Relaxed structures from a DFT study of the aqueous oxidation of the Si-Ge bond of Si(GeH3)(OH)2-GeH3 (a cluster model of SiGe) by peracetic acid; 3 further explicit waters, multistep oxidation

They can include metastable forms and fragments. Learned potentials proposed many of the starting structures.

The reactants' complex (2 C, 2 Ge, 18 H, 8 O and 1 Si atoms, singlet), relaxed in B3LYP-D4 in a continuum of water:
31
pbc="F F F"
O 0.237 -0.81 -1.087
Si 1.268 0.44 -0.769
O 0.744 1.359 0.521
Ge 3.434 -0.439 -0.219
Ge 1.213 1.865 -2.683
O -1.814 1.944 0.712
O -2.178 1.44 -0.575
C -2.679 0.183 -0.54
C -3.103 -0.243 -1.911
O -2.785 -0.472 0.476
O 1.134 0.364 2.932
O -1.088 -1.181 2.578
O 0.355 -2.728 0.803
H 0.247 -1.564 -0.436
H 0.953 1.029 1.448
H 3.32 -1.548 0.853
H 4.376 0.653 0.332
H 4.11 -1.062 -1.459
H 1.706 1.113 -3.937
H 2.126 3.091 -2.476
H -0.217 2.373 -2.963
H -0.817 1.793 0.69
H -2.807 -1.29 -2.061
H -4.203 -0.182 -1.959
H -2.671 0.397 -2.69
H 0.309 -0.179 2.948
H 1.026 1.022 3.636
H -1.722 -0.802 1.932
H -1.626 -1.564 3.287
H 1.283 -2.732 1.087
H -0.131 -2.269 1.529

The products' complex (2 C, 2 Ge, 18 H, 8 O and 1 Si atoms, singlet), relaxed in B3LYP-D4 in a continuum of water:
31
pbc="F F F"
O -1.896 -2.076 0.117
Si -1.361 -0.935 1.163
O 0.253 -1.081 1.469
Ge -2.522 -1.237 3.217
Ge -1.309 2.252 1.088
O -1.64 0.546 0.498
O 1.986 0.182 -0.283
C 2.08 1.338 -0.713
C 3.128 2.297 -0.234
O 1.259 1.834 -1.606
O -0.641 -2.216 -2.283
O 1.994 -2.195 -1.753
O -0.875 0.523 -2.184
H -1.46 -2.179 -0.769
H 0.873 -0.627 0.857
H -2.226 -2.62 3.836
H -2.103 -0.163 4.242
H -4.047 -1.126 3.015
H 0.163 2.301 1.517
H -1.611 3.12 -0.137
H -2.275 2.494 2.256
H -1.299 0.55 -1.297
H 3.962 1.756 0.228
H 2.662 2.949 0.524
H 3.48 2.936 -1.055
H -0.897 -2.835 -2.983
H 0.336 -2.333 -2.137
H 2.293 -2.871 -1.126
H 2.005 -1.355 -1.244
H -0.79 -0.44 -2.376
H 0.477 1.211 -1.844

An intermediate (2 C, 2 Ge, 18 H, 8 O and 1 Si atoms, singlet), relaxed in B3LYP-D4 in a continuum of water:
31
pbc="F F F"
O -1.513 1.231 1.241
Si -0.04 1.27 0.261
O 0.783 0.222 1.322
Ge 0.238 3.658 0.553
Ge -1.189 0.317 -1.635
O 1.517 1.519 -0.77
O 1.923 0.379 -1.602
C 2.855 -0.405 -1.049
C 3.325 -1.455 -2.011
O 3.262 -0.269 0.094
O -0.01 -2.257 1.84
O -3.437 -0.549 1.199
O -2.163 -2.596 0.613
H -1.397 1.519 2.16
H 1.732 0.131 1.101
H -0.708 4.428 -0.405
H -0.196 4.07 1.985
H 1.647 4.26 0.336
H -2.726 0.499 -1.579
H -0.736 0.932 -2.982
H -0.96 -1.212 -1.778
H -1.95 -2.569 -0.337
H 2.699 -1.501 -2.91
H 3.333 -2.427 -1.497
H 4.36 -1.212 -2.3
H 0.273 -1.309 1.686
H -4.06 -0.292 0.501
H -2.751 -1.726 0.828
H -2.724 0.165 1.204
H -0.136 -2.347 2.798
H -1.25 -2.474 1.135

A reactant or product on its own (2 Ge, 8 H, 3 O and 1 Si atoms, singlet), relaxed in B3LYP-D4 in a continuum of water:
14
pbc="F F F"
O -2.075 0.168 -0.385
Si -0.487 0.576 -0.574
O -0.475 1.882 -1.586
Ge 0.791 -1.222 -1.485
O 0.067 1.013 0.887
Ge 0.24 0.233 2.529
H -2.57 -0.154 -1.154
H 0.381 2.238 -1.871
H 2.238 -0.773 -1.784
H 0.178 -1.743 -2.802
H 0.861 -2.404 -0.495
H 1.624 0.672 3.02
H 0.131 -1.284 2.32
H -0.904 0.799 3.38
